Relaxed point defects in AsBiO4 (C2/c)

Each is one defect in a periodic cell, named by the atoms that it adds and removes. Nearby atoms may have rearranged, and its site needn't be the most stable one. Unless it was free, the lattice is the bulk crystal's, which may come from another functional.

O in place of one As atom (As11Bi12O49, charge -3), loosely relaxed in r2SCAN:
72
Lattice="4.358 -7.053 5.0568 4.358 7.053 5.0568 -2.7337 0 10.1203" pbc="T T T"
As 2.21 -1.217 2.626
As 2.219 3.539 2.641
O 1.346 0.255 3.386
O 2.465 -2.168 4.161
O 2.358 2.653 4.336
As 1.52 1.176 5.077
O 3.112 -4.243 5.34
O 3.153 0.501 5.321
O 3.177 5.292 5.318
O 0.64 -0.315 5.763
Bi 4.002 3.514 6.313
Bi 3.878 -5.984 6.404
Bi 4.103 -1.205 6.373
O 1.737 -2.606 6.629
O 1.68 2.091 6.718
O 4.933 -4.192 7.34
O 4.936 0.518 7.31
O 4.934 5.2 7.379
As 0.743 -1.276 7.467
As 6.544 1.19 7.606
O 2.495 4.361 7.734
O 2.406 -0.593 7.785
O 2.414 -5.146 7.888
O -0.122 0.083 8.143
O 5.637 -2.131 8.503
O 5.658 2.566 8.499
Bi 2.968 1.26 8.756
Bi 3.353 -3.449 8.905
Bi 3.426 5.935 8.956
O 1.173 2.76 9.134
O 1.033 -2.188 9.179
O 6.814 0.238 9.203
O 4.269 -0.504 9.811
O 4.204 4.127 9.801
O 4.224 -5.223 9.864
As 0.158 -3.535 10.131
As 5.879 -1.132 10.108
As 5.807 3.448 10.134
O 1.802 -4.176 10.417
O 1.893 0.586 10.397
O 1.76 5.26 10.371
O -0.599 1.004 10.512
O -0.961 -0.355 10.889
O 4.981 -2.562 11.027
O 4.909 2.131 11.059
Bi 2.276 3.317 11.208
Bi 2.622 -1.122 11.269
Bi 2.747 -5.94 11.487
O 0.372 -2.511 11.739
O 6.081 -0.14 11.736
O 0.48 2.222 12.136
O 3.532 4.982 12.291
O 3.554 -4.156 12.446
O 3.523 0.509 12.452
As 5.211 -3.425 12.689
As 5.135 1.211 12.678
O 1.105 -5.154 12.895
O 1.079 -0.469 12.877
O 1.074 4.338 12.918
O 4.256 -2.072 13.548
O 4.246 2.53 13.618
Bi 2.189 5.96 13.848
Bi 1.929 1.298 13.889
Bi 2.037 -3.493 13.997
O 5.415 0.225 14.259
O 2.593 -5.587 14.788
O 2.838 -0.503 14.911
O 2.871 4.194 14.931
As 4.485 -1.122 15.162
O 3.624 -2.58 16.066
O 3.594 2.188 16.123
O 4.733 -0.16 16.776

O in place of one As atom (As11Bi12O49, charge -5), loosely relaxed in r2SCAN:
72
Lattice="4.358 -7.053 5.0568 4.358 7.053 5.0568 -2.7337 0 10.1203" pbc="T T T"
O 1.3 0.297 3.386
O 2.348 -2.154 4.113
O 2.302 2.713 4.306
As 1.464 1.209 5.023
O 3.134 0.583 5.222
O 3.039 -4.244 5.322
O 3.167 5.302 5.328
O 0.614 -0.28 5.772
Bi 4.024 -1.158 6.199
Bi 3.897 3.446 6.196
Bi 4.372 -5.935 6.446
O 1.679 -2.609 6.614
O 1.678 2.082 6.699
O 4.849 -4.007 7.345
O 4.855 0.485 7.318
As 0.739 -1.246 7.446
O 4.867 5.023 7.424
As 6.479 1.175 7.581
As 0.841 3.558 7.649
As 6.525 -3.344 7.703
O 2.413 -0.613 7.737
O 2.482 4.292 7.725
O 2.417 -5.145 7.85
O -0.081 0.113 8.206
O 5.551 2.519 8.489
O 5.568 -2.05 8.556
Bi 3.191 -3.427 8.804
Bi 2.997 1.189 8.875
Bi 3.415 5.904 8.854
O 0.982 -2.26 9.125
O 1.18 2.72 9.138
O 6.768 0.246 9.17
O 4.173 -5.177 9.854
O 4.226 -0.495 9.921
O 4.138 4.115 9.858
As 5.903 -1.072 10.127
As 5.774 3.434 10.105
O 1.631 0.005 10.224
O 1.715 5.315 10.331
O 1.745 -4.239 10.368
O 2.121 1.189 10.981
O 4.976 -2.546 11.071
O -0.973 -0.409 11.107
O 4.872 2.096 11.053
Bi 2.214 3.5 11.286
Bi 2.679 -5.941 11.434
Bi 2.837 -1.4 11.467
O 0.347 -2.641 11.689
O 6.131 -0.167 11.746
O 0.201 2.368 11.986
O 3.481 5.11 12.314
O 3.529 -4.164 12.411
O 3.658 0.287 12.538
As -0.577 -1.325 12.561
As 5.189 1.183 12.632
O 1.027 -5.16 12.837
O 1.064 -0.615 12.847
O 1.023 4.46 12.973
O 4.245 -2.102 13.575
Bi 1.832 1.242 13.562
O 4.197 2.474 13.568
Bi 1.958 -3.599 14.056
Bi 2.372 6.119 14.071
O 5.456 0.252 14.269
O 2.704 -5.325 14.881
O 2.815 -0.379 14.861
O 2.839 4.161 14.88
As 4.437 -1.048 15.14
As 4.45 3.445 15.157
O 3.543 -2.404 16.092
O 3.498 2.158 16.09
O 4.69 -0.113 16.734

O in place of one As atom (As11Bi12O49, charge +2, atomic moments summing to 2.6 μB), loosely relaxed in r2SCAN:
72
Lattice="4.358 -7.053 5.0568 4.358 7.053 5.0568 -2.7337 0 10.1203" pbc="T T T"
As 2.148 -1.178 2.608
O 1.238 0.186 3.493
O 2.396 2.554 4.104
O 2.409 -2.147 4.156
As 1.528 1.203 5.039
O 3.135 -4.177 5.246
O 3.148 0.502 5.324
O 3.153 5.206 5.297
O 0.601 -0.238 5.976
Bi 4.021 -1.323 6.248
Bi 3.844 -5.918 6.303
Bi 4.043 3.461 6.317
O 1.732 -2.636 6.65
O 1.751 2.171 6.623
O 4.854 -4.144 7.336
O 4.919 0.438 7.291
O 4.872 5.175 7.394
As 0.824 -1.334 7.547
As 6.45 -3.412 7.642
O 2.51 -0.689 7.823
O 2.442 4.318 7.763
O 2.46 -5.202 7.873
O 0.068 0.171 8.17
O 5.605 -2.089 8.515
O 5.595 2.51 8.498
Bi 3.218 1.133 8.662
Bi 3.371 -3.458 8.925
Bi 3.339 5.974 8.935
O 1.476 2.83 9.032
O 1.01 -2.147 9.243
O 6.813 0.21 9.221
O 4.192 4.14 9.823
O 4.219 -5.227 9.89
O 4.29 -0.433 9.854
As 5.883 -1.128 10.12
As 5.809 3.442 10.119
O 1.982 0.706 10.302
O 1.793 -4.195 10.439
O 1.779 5.206 10.421
O -0.26 1.52 10.535
O 4.928 -2.538 10.99
O -1.032 -0.452 11.126
O 4.933 2.128 11.06
Bi 2.608 -1.064 11.235
Bi 2.649 3.354 11.295
Bi 2.67 -5.957 11.417
O 6.139 -0.181 11.739
O 0.227 2.19 11.684
O 0.356 -2.619 11.824
O 3.561 0.489 12.449
O 3.547 5.045 12.373
O 3.573 -4.244 12.474
As 5.148 -3.434 12.561
As 5.173 1.17 12.698
O 1.032 -0.42 12.826
O 1.069 4.105 12.894
O 1.119 -5.252 12.964
Bi 1.771 -3.319 13.64
O 4.254 -2.145 13.559
O 4.284 2.526 13.605
Bi 1.99 5.842 13.849
Bi 2.035 1.229 13.975
O 5.436 0.182 14.282
O 2.86 -0.529 14.903
O 2.867 4.155 14.947
O 2.985 -5.094 15.073
As 4.501 -1.206 15.169
As 4.509 3.484 15.201
O 3.566 -2.53 16.113
O 3.593 2.116 16.113
O 4.725 -0.222 16.82
As 3.816 1.134 17.714

O in place of one As atom (As11Bi12O49, charge -2, atomic moments summing to 0.9 μB), loosely relaxed in r2SCAN:
72
Lattice="4.358 -7.053 5.0568 4.358 7.053 5.0568 -2.7337 0 10.1203" pbc="T T T"
As 2.168 3.525 2.618
As 2.234 -1.25 2.717
O 1.36 0.235 3.401
O 2.471 -2.173 4.213
O 2.365 2.629 4.302
As 1.531 1.176 5.08
O 3.124 -4.235 5.325
O 3.168 0.505 5.338
O 3.177 5.286 5.304
O 0.646 -0.317 5.772
Bi 4.009 3.529 6.318
Bi 3.805 -5.997 6.367
Bi 4.121 -1.217 6.396
O 1.72 -2.629 6.649
O 1.69 2.099 6.718
O 4.886 -4.187 7.344
O 4.953 0.52 7.326
O 4.966 5.247 7.353
As 0.737 -1.286 7.471
As 6.555 1.194 7.619
O 2.498 4.373 7.729
O 2.397 -0.609 7.791
O 2.413 -5.161 7.893
O -0.138 0.078 8.145
O 5.646 -2.133 8.498
O 5.676 2.577 8.504
Bi 2.975 1.25 8.724
Bi 3.357 -3.454 8.906
Bi 3.437 5.935 8.976
O 1.181 2.756 9.126
O 1.017 -2.181 9.2
O 6.817 0.241 9.224
O 4.278 -0.505 9.811
O 4.204 4.109 9.797
O 4.233 -5.227 9.865
As 0.164 -3.54 10.136
As 5.878 -1.142 10.112
As 5.794 3.418 10.165
O 1.803 -4.172 10.431
O 1.895 0.608 10.382
O -0.529 0.981 10.359
O 1.752 5.244 10.379
O -0.979 -0.23 10.865
O 4.982 -2.559 11.031
O 4.915 2.104 11.067
Bi 2.637 -1.1 11.245
Bi 2.242 3.277 11.186
Bi 2.764 -5.93 11.478
O 6.082 -0.146 11.742
O 0.385 -2.513 11.793
O 0.352 2.21 12.005
O 3.523 4.97 12.284
O 3.556 -4.148 12.449
O 3.525 0.501 12.464
As 5.21 -3.41 12.687
As 5.126 1.206 12.7
O 1.131 -5.174 12.922
O 1.082 -0.466 12.878
O 1.075 4.243 12.925
O 4.245 -2.066 13.55
O 4.244 2.525 13.633
Bi 2.146 5.913 13.8
Bi 1.991 -3.418 13.906
Bi 1.936 1.284 13.903
O 5.416 0.222 14.274
O 2.703 -5.478 14.845
O 2.837 -0.477 14.921
O 2.886 4.218 14.955
As 4.485 -1.117 15.167
O 3.597 -2.545 16.071
O 3.603 2.191 16.132
O 4.743 -0.165 16.793

O in place of one As atom (As11Bi12O49, charge -4, atomic moments summing to 0.9 μB), loosely relaxed in r2SCAN:
72
Lattice="4.358 -7.053 5.0568 4.358 7.053 5.0568 -2.7337 0 10.1203" pbc="T T T"
O 1.301 0.3 3.396
O 2.338 -2.178 4.113
O 2.307 2.701 4.315
As 1.452 1.204 5.026
O 3.119 0.564 5.237
O 3.011 -4.261 5.325
O 3.17 5.343 5.322
O 0.605 -0.268 5.791
Bi 4.03 -1.191 6.177
Bi 3.907 3.485 6.171
Bi 4.397 -5.942 6.486
O 1.677 -2.6 6.615
O 1.701 2.062 6.727
O 4.866 -3.999 7.334
O 4.826 0.489 7.312
As 0.756 -1.242 7.449
O 4.874 5.048 7.42
As 6.467 1.19 7.564
As 6.543 -3.345 7.687
O 2.443 -0.618 7.729
As 0.877 3.504 7.672
O 2.49 4.289 7.715
O 2.402 -5.144 7.842
O -0.03 0.104 8.265
O 5.588 -2.045 8.542
O 5.518 2.521 8.478
Bi 3.173 -3.407 8.789
Bi 3.105 1.158 8.799
Bi 3.398 5.917 8.84
O 0.996 -2.269 9.11
O 6.735 0.275 9.157
O 1.208 2.713 9.175
O 4.171 -5.166 9.862
O 4.203 -0.526 9.926
O 4.131 4.147 9.86
As 5.912 -1.049 10.101
As 5.762 3.45 10.093
O 1.675 -0.014 10.218
O 1.711 5.323 10.324
O 1.752 -4.239 10.364
O 1.876 1.063 10.989
O 4.845 2.125 11.037
O 4.985 -2.56 11.081
O -0.931 -0.389 11.108
Bi 2.296 3.531 11.306
Bi 2.684 -5.923 11.429
Bi 2.991 -1.501 11.611
O 0.353 -2.66 11.696
O 6.083 -0.161 11.738
O 0.214 2.333 11.998
O 3.484 5.136 12.309
O 3.543 -4.165 12.431
O 3.581 0.401 12.441
As -0.554 -1.339 12.553
As 5.166 1.211 12.623
O 1.013 -5.158 12.827
O 1.063 -0.646 12.883
O 1.04 4.454 12.967
O 4.267 -2.075 13.531
Bi 1.734 1.243 13.607
O 4.19 2.496 13.565
Bi 1.917 -3.643 14.085
Bi 2.404 6.165 14.075
O 5.411 0.256 14.248
O 2.811 -0.389 14.847
O 2.7 -5.361 14.89
O 2.855 4.195 14.881
As 4.432 -1.034 15.151
As 4.456 3.454 15.153
O 3.562 -2.416 16.074
O 3.491 2.161 16.08
O 4.67 -0.108 16.734

Bi in place of one O atom (As12Bi13O47, charge +1), loosely relaxed in r2SCAN:
72
Lattice="4.358 -7.053 5.0568 4.358 7.053 5.0568 -2.7337 0 10.1203" pbc="T T T"
Bi 1.391 1.04 2.794
O 2.432 2.693 3.918
O 2.329 -2.16 4.288
O 3.078 -4.147 5.311
O 3.128 5.228 5.289
As 1.497 1.018 5.44
O 3.267 0.534 5.481
Bi 3.531 -6.075 5.893
O 0.606 -0.382 6.049
Bi 3.972 3.446 6.269
Bi 4.056 -1.252 6.392
O 1.699 -2.652 6.758
O 1.684 2.1 6.831
O 4.914 -3.938 7.238
O 4.845 5.083 7.342
O 4.942 0.487 7.388
As 0.854 -1.283 7.648
O 2.452 -5.243 7.758
O 2.42 4.171 7.84
O 2.49 -0.58 7.889
O -0.013 0.216 8.392
O 5.641 -1.962 8.472
O 5.585 2.58 8.497
Bi 3.26 5.879 8.804
Bi 3.312 -3.54 8.868
Bi 3.399 1.22 8.891
O 6.703 0.257 9.232
O 1 2.598 9.247
O 1.011 -2.169 9.278
O 4.057 -5.276 9.883
O 4.233 -0.501 9.911
O 4.155 4.182 9.903
As 0.128 1.133 10.015
As 5.819 -1.238 10.134
As 5.788 3.52 10.156
O 1.708 -4.265 10.355
O 1.794 0.523 10.358
O 1.824 5.252 10.373
O -0.733 -0.241 10.78
O 4.973 -2.621 11
O 4.926 2.103 11.015
Bi 2.6 -1.253 11.337
Bi 2.583 -5.943 11.429
Bi 2.604 3.451 11.397
O 6.083 -0.251 11.748
O 0.264 2.032 11.719
O 0.389 -2.694 11.775
O 3.495 -4.132 12.385
O 3.571 0.467 12.403
O 3.558 5.122 12.463
As 5.122 -3.494 12.709
As -0.479 -1.474 12.729
As 5.151 1.183 12.664
O 1.141 4.35 12.821
O 1.05 -5.145 12.945
O 1.307 -0.657 12.993
O 4.271 -2.105 13.572
O 4.242 2.535 13.554
Bi 2.065 1.158 13.936
Bi 2.085 -3.44 14.006
Bi 2.187 5.981 13.97
O 5.458 0.217 14.263
O 2.831 -5.236 14.848
O 2.845 4.162 14.934
O 2.923 -0.473 15.008
As 4.545 -1.108 15.205
As 4.465 3.466 15.174
O 3.684 -2.509 16.053
O 3.527 2.134 16.08
O 4.756 -0.141 16.803
As 3.831 -3.237 17.719
As 3.799 1.232 17.698

Bi in place of one O atom (As12Bi13O47, charge +3), loosely relaxed in r2SCAN:
72
Lattice="4.358 -7.053 5.0568 4.358 7.053 5.0568 -2.7337 0 10.1203" pbc="T T T"
O 1.391 0.019 3.32
O 2.408 -2.242 4.114
O 2.579 2.785 4.13
As 1.627 0.525 4.993
O 3.277 0.271 5.336
O 3.142 -4.193 5.382
O 3.126 5.26 5.354
O 0.49 -0.45 5.922
Bi 3.921 3.437 6.293
Bi 4.095 -5.899 6.359
Bi 4.332 -1.344 6.447
O 1.536 -2.616 6.663
O 1.566 2.313 6.784
O 4.905 5.111 7.27
O 5.005 -4.215 7.449
O 4.928 0.472 7.359
As 0.669 -1.061 7.627
As 6.517 1.197 7.618
O 2.366 -0.545 7.806
O 2.455 -5.247 7.917
As 0.789 3.513 7.858
O 2.437 4.195 7.923
Bi 2.644 -3.179 8.389
O -0.121 0.314 8.467
O 5.624 2.521 8.482
O 5.627 -2.128 8.551
Bi 3.267 1.217 8.829
Bi 3.325 5.883 8.786
O 0.891 -2.116 9.197
O 6.812 0.249 9.198
O 1.018 2.588 9.372
O 4.222 -0.429 9.837
O 4.217 4.147 9.814
Bi 4.924 -4.152 9.944
As 5.88 -1.048 10.112
As 5.847 3.468 10.059
As 0.131 1.152 10.187
O 1.704 -4.16 10.282
O 1.772 0.482 10.366
O 1.824 5.247 10.366
O -0.754 -0.269 10.978
O 4.943 2.107 11.009
O 5.02 -2.333 11.135
Bi 2.335 -5.952 11.311
Bi 2.704 -1.282 11.324
Bi 2.737 3.49 11.416
O 0.346 -2.67 11.69
O 6.126 -0.146 11.731
O 0.409 2.093 11.808
O 3.519 -4.091 12.345
O 3.553 0.422 12.396
O 3.447 5.273 12.435
As -0.524 -1.35 12.553
As 5.169 1.145 12.607
As -0.415 3.548 12.607
O 1.145 4.329 12.795
O 1.087 -5.174 12.89
O 1.129 -0.669 12.871
O 4.24 2.542 13.513
O 4.255 -2.133 13.628
Bi 1.976 1.122 13.84
Bi 1.968 -3.441 13.926
Bi 1.966 5.955 14.002
O 5.407 0.221 14.279
O 2.762 4.105 14.891
O 2.873 -5.183 14.97
O 2.903 -0.536 14.972
As 4.556 -1.167 15.165
As 4.361 3.441 15.192
O 3.629 -2.545 16.113
O 3.542 2.076 16.078
O 4.787 -0.148 16.789

Bi in place of one O atom (As12Bi13O47, charge -1), loosely relaxed in r2SCAN:
72
Lattice="4.358 -7.053 5.0568 4.358 7.053 5.0568 -2.7337 0 10.1203" pbc="T T T"
As 2.135 -1.707 2.584
Bi 1.687 0.813 2.774
O 2.514 2.899 4.078
O 2.309 -2.246 4.284
O 3.146 5.28 5.324
O 3.101 -4.148 5.415
As 1.402 1.047 5.381
O 3.243 0.526 5.511
Bi 3.822 3.326 6.047
Bi 3.671 -6.079 6.059
O 0.593 -0.378 6.052
Bi 4.082 -1.222 6.428
O 1.675 -2.644 6.783
O 1.624 2.12 6.768
O 4.978 -4.056 7.334
O 4.822 4.806 7.325
O 4.936 0.501 7.405
As 6.543 1.227 7.606
As 0.842 -1.257 7.666
O 2.436 -5.253 7.79
O 2.407 4.172 7.765
O 2.473 -0.563 7.946
O 0.006 0.274 8.391
O 5.617 -1.963 8.469
O 5.613 2.516 8.581
Bi 3.347 -3.571 8.845
Bi 3.323 5.824 8.775
Bi 3.431 1.309 8.878
O 6.767 0.243 9.21
O 1.033 2.633 9.154
O 0.968 -2.172 9.28
O 4.265 -0.413 9.883
O 4.165 4.136 9.92
O 4.028 -5.244 9.972
As 0.169 1.238 9.965
As 5.849 -1.158 10.092
As 5.796 3.466 10.226
O 1.682 -4.306 10.311
O 1.826 0.657 10.416
O 1.791 5.234 10.354
O -0.595 -0.156 10.774
O 4.946 -2.545 10.984
O 4.916 2.073 11.043
Bi 2.566 -1.275 11.208
Bi 2.542 -5.926 11.457
Bi 2.548 3.481 11.466
O 0.392 2.396 11.61
O 0.366 -2.791 11.72
O 6.102 -0.236 11.748
O 3.45 -4.064 12.372
O 3.579 0.386 12.383
O 3.539 5.194 12.476
As 5.101 -3.445 12.658
As 5.13 1.14 12.673
O 1.119 4.495 12.822
O 1.05 -5.114 12.967
O 1.434 -0.989 13.002
O 4.225 2.519 13.527
O 4.25 -2.101 13.587
Bi 1.837 1 13.783
Bi 2.079 -3.364 14.035
Bi 2.173 6.024 14.01
O 5.445 0.214 14.268
O 2.879 -5.17 14.858
O 2.815 4.148 14.898
O 2.905 -0.43 15.028
As 4.419 3.395 15.14
As 4.52 -1.094 15.205
O 3.601 -2.431 16.096
O 3.497 2.118 16.1
O 4.771 -0.108 16.797
As 3.859 -3.27 17.733

Bi in place of one O atom (As12Bi13O47, charge -3), loosely relaxed in r2SCAN:
72
Lattice="4.358 -7.053 5.0568 4.358 7.053 5.0568 -2.7337 0 10.1203" pbc="T T T"
Bi 1.643 0.969 2.745
As 2.294 3.734 2.812
O 2.308 -2.15 4.257
O 2.575 2.935 4.54
O 3.024 -4.142 5.213
As 1.49 1.157 5.344
O 3.19 5.35 5.39
O 3.256 0.535 5.5
O 0.623 -0.318 5.99
Bi 3.639 -5.917 6.143
Bi 3.934 3.368 6.239
Bi 4.139 -1.262 6.33
O 1.647 -2.65 6.706
O 1.638 2.081 6.843
O 4.487 -4.087 7.232
O 4.878 5.02 7.325
O 4.973 0.44 7.387
As 0.843 -1.241 7.577
O 2.304 -5.197 7.811
O 2.515 -0.623 7.833
O 2.432 4.234 7.789
O 0.009 0.297 8.333
O 5.586 2.555 8.483
O 5.637 -1.983 8.557
Bi 3.349 5.931 8.748
Bi 3.284 -3.484 8.829
Bi 3.418 1.218 8.825
O 0.961 -2.189 9.224
O 6.764 0.273 9.215
O 1.057 2.65 9.151
O 4.154 4.205 9.839
O 4.279 -0.444 9.907
O 4.061 -5.156 9.959
As 0.255 1.14 9.968
As 5.89 -1.133 10.145
O 1.87 0.34 10.131
As 5.758 3.515 10.125
O 1.658 -4.297 10.328
O 1.793 5.304 10.325
O -0.605 -0.257 10.713
O 4.993 -2.557 11.012
O 4.872 2.114 10.977
Bi 2.651 -1.34 11.265
Bi 2.586 -5.922 11.423
Bi 2.507 3.528 11.373
O 0.708 1.991 11.454
O 0.366 -2.725 11.735
O 6.046 -0.205 11.772
O 3.493 0.464 12.323
O 3.484 -4.106 12.385
O 3.534 5.235 12.439
As 5.145 -3.448 12.652
As -0.501 -1.53 12.705
As 5.049 1.184 12.654
O 1.092 -5.135 12.949
O 1.205 4.431 12.929
O 1.396 -0.882 12.967
O 4.264 -2.072 13.491
O 4.151 2.542 13.528
Bi 1.804 1.117 13.788
Bi 2.176 -3.417 14.072
Bi 2.202 6.065 14.066
O 5.372 0.243 14.241
O 2.933 -5.196 14.932
O 2.819 4.173 14.948
O 2.887 -0.362 14.962
As 4.42 3.434 15.148
As 4.489 -1.079 15.169
O 3.653 -2.419 15.972
O 3.525 2.125 16.098
O 4.763 -0.115 16.788
As 3.836 1.216 17.721

Bi in place of one O atom (As12Bi13O47, charge +2, atomic moments summing to 0.9 μB), loosely relaxed in r2SCAN:
72
Lattice="4.358 -7.053 5.0568 4.358 7.053 5.0568 -2.7337 0 10.1203" pbc="T T T"
Bi 1.404 1.095 2.845
O 2.459 2.714 3.93
O 2.324 -2.111 4.224
O 3.076 -4.131 5.291
O 3.124 5.232 5.298
O 3.287 0.55 5.526
As 1.522 1.006 5.481
Bi 3.519 -6.064 5.907
O 0.591 -0.357 6.089
Bi 3.982 3.471 6.302
Bi 4.047 -1.262 6.397
O 1.704 -2.634 6.724
O 1.706 2.113 6.846
O 4.939 -3.983 7.263
O 4.882 5.167 7.316
O 4.953 0.472 7.397
O 2.432 -5.236 7.748
As 0.856 -1.29 7.66
O 2.424 4.191 7.844
O 2.488 -0.583 7.896
O 5.644 -1.97 8.463
O -0.026 0.179 8.461
O 5.589 2.599 8.468
Bi 3.222 5.911 8.817
Bi 3.299 -3.548 8.879
Bi 3.398 1.213 8.888
O 6.692 0.259 9.245
O 1.034 -2.197 9.274
O 1.005 2.593 9.258
O 4.067 -5.293 9.851
O 4.215 -0.526 9.91
O 4.156 4.202 9.876
As 5.811 -1.255 10.133
As 0.148 1.125 10.052
As 5.788 3.551 10.124
O 1.712 -4.293 10.339
O 1.808 0.516 10.366
O 1.811 5.26 10.367
O -0.704 -0.284 10.884
O 4.956 -2.628 11.006
O 4.919 2.11 10.994
Bi 2.592 -5.955 11.421
Bi 2.634 -1.232 11.377
Bi 2.622 3.456 11.373
O 6.059 -0.245 11.741
O 0.279 2.053 11.728
O 0.413 -2.735 11.763
O 3.508 -4.163 12.389
O 3.536 0.486 12.41
O 3.563 5.12 12.463
As -0.459 -1.501 12.623
As 5.135 1.189 12.646
As 5.129 -3.503 12.714
O 1.162 4.36 12.811
O 1.059 -5.172 12.944
O 1.138 -0.568 12.95
O 4.227 2.536 13.541
O 4.268 -2.116 13.564
Bi 2.105 -3.484 14.008
Bi 2.063 1.205 13.986
Bi 2.188 5.961 13.97
O 5.438 0.213 14.244
O 2.84 -5.282 14.878
O 2.856 4.157 14.944
O 2.887 -0.513 14.952
As 4.526 -1.108 15.193
As 4.473 3.444 15.151
O 3.671 -2.512 16.057
O 3.53 2.111 16.054
O 4.741 -0.149 16.789
As 3.86 -3.228 17.718
As 3.801 1.229 17.688

Bi in place of one O atom (As12Bi13O47, charge +4, atomic moments summing to 0.8 μB), loosely relaxed in r2SCAN:
72
Lattice="4.358 -7.053 5.0568 4.358 7.053 5.0568 -2.7337 0 10.1203" pbc="T T T"
Bi 1.57 1.077 2.795
O 2.493 2.703 3.962
O 2.329 -2.118 4.147
O 3.068 -4.14 5.286
O 3.119 5.24 5.32
O 3.151 0.576 5.425
As 1.423 1.108 5.547
Bi 3.491 -6.087 5.921
O 0.56 -0.315 6.075
Bi 3.965 -1.239 6.329
Bi 3.974 3.517 6.361
O 1.724 -2.601 6.677
O 1.738 2.17 6.882
O 4.99 -4.088 7.276
O 4.906 0.489 7.337
O 4.954 5.276 7.33
As 6.51 1.204 7.562
As 0.859 -1.292 7.652
O 2.446 -5.254 7.77
O 2.473 -0.557 7.866
O 2.423 4.249 7.861
O 5.588 2.605 8.431
O 5.613 -2 8.479
O -0.032 0.15 8.491
Bi 3.326 -3.545 8.85
Bi 3.413 1.206 8.899
Bi 3.195 5.967 8.877
O 1.085 -2.226 9.251
O 6.651 0.255 9.255
O 1.02 2.6 9.268
O 4.189 -5.299 9.896
O 4.181 -0.564 9.91
O 4.162 4.211 9.853
As 0.187 1.118 10.043
As 5.801 -1.258 10.137
As 5.785 3.55 10.097
O 1.76 -4.335 10.292
O 1.815 0.49 10.363
O 1.788 5.272 10.384
O 4.935 -2.615 11.032
O -0.7 -0.342 10.965
O 4.923 2.112 10.988
Bi 2.62 3.46 11.348
Bi 2.687 -1.213 11.42
Bi 2.529 -5.961 11.468
O 0.491 -2.827 11.733
O 6.031 -0.238 11.744
O 0.324 2.074 11.706
O 3.524 -4.186 12.412
O 3.503 0.526 12.418
As -0.409 -1.622 12.53
O 3.575 5.119 12.461
As 5.139 1.182 12.633
As 5.13 -3.477 12.744
O 1.161 4.358 12.823
O 0.867 -0.48 12.934
O 1.044 -5.196 12.96
O 4.231 2.54 13.521
O 4.254 -2.113 13.578
Bi 2.199 5.939 13.984
Bi 2.149 -3.522 14.056
Bi 2.155 1.301 14.07
O 5.409 0.21 14.242
O 2.862 -5.348 14.903
O 2.84 -0.534 14.895
O 2.893 4.155 14.971
As 4.52 3.425 15.109
As 4.494 -1.11 15.197
O 3.561 2.079 16.008
O 3.637 -2.508 16.07
O 4.712 -0.158 16.788
As 3.863 -3.21 17.733

Bi in place of one O atom (As12Bi13O47, charge -2, atomic moments summing to 0.8 μB), loosely relaxed in r2SCAN:
72
Lattice="4.358 -7.053 5.0568 4.358 7.053 5.0568 -2.7337 0 10.1203" pbc="T T T"
As 2.222 -1.454 2.59
Bi 1.596 1.118 2.669
O 2.297 -2.139 4.251
O 2.639 2.901 4.52
O 3.013 -4.151 5.181
As 1.529 1.165 5.324
O 3.179 5.348 5.383
O 3.27 0.524 5.467
O 0.635 -0.313 5.973
Bi 3.557 -5.931 6.1
Bi 4.102 -1.281 6.322
Bi 3.937 3.398 6.255
O 1.651 -2.653 6.692
O 1.652 2.082 6.848
O 4.458 -4.082 7.202
O 4.858 5.093 7.327
O 4.974 0.431 7.379
As 0.848 -1.241 7.556
O 2.303 -5.191 7.808
As 6.67 -3.273 7.84
O 2.519 -0.623 7.818
O 2.423 4.234 7.817
O 0.002 0.282 8.321
O 5.575 2.567 8.468
O 5.638 -1.986 8.554
Bi 3.286 -3.472 8.831
Bi 3.429 1.202 8.826
Bi 3.319 5.936 8.765
O 0.965 -2.187 9.214
O 6.744 0.286 9.231
O 1.055 2.623 9.2
O 4.136 4.206 9.841
O 4.065 -5.172 9.908
O 4.265 -0.472 9.915
As 0.248 1.103 9.964
O 1.864 0.326 10.123
As 5.75 3.528 10.106
As 5.872 -1.159 10.158
O 1.662 -4.276 10.339
O 1.814 5.297 10.338
O -0.638 -0.287 10.695
O 4.996 -2.574 11.022
O 4.871 2.118 10.974
Bi 2.617 -1.33 11.291
Bi 2.597 -5.925 11.402
Bi 2.546 3.515 11.372
O 0.662 1.854 11.543
O 0.356 -2.685 11.752
O 6.039 -0.209 11.775
O 3.505 0.467 12.334
O 3.499 -4.131 12.391
O 3.54 5.212 12.425
As 5.147 -3.467 12.672
As 5.06 1.185 12.659
O 1.091 -5.136 12.942
O 1.216 4.428 12.911
O 1.364 -0.773 12.972
O 4.267 -2.099 13.525
O 4.148 2.533 13.539
Bi 1.951 1.145 13.858
Bi 2.169 -3.441 14.056
Bi 2.214 6.069 14.056
O 5.38 0.232 14.249
O 2.928 -5.206 14.942
O 2.819 4.175 14.944
O 2.905 -0.401 14.973
As 4.509 -1.096 15.196
As 4.428 3.466 15.166
O 3.682 -2.437 16.023
O 3.528 2.127 16.089
O 4.77 -0.118 16.798
As 3.831 1.218 17.715
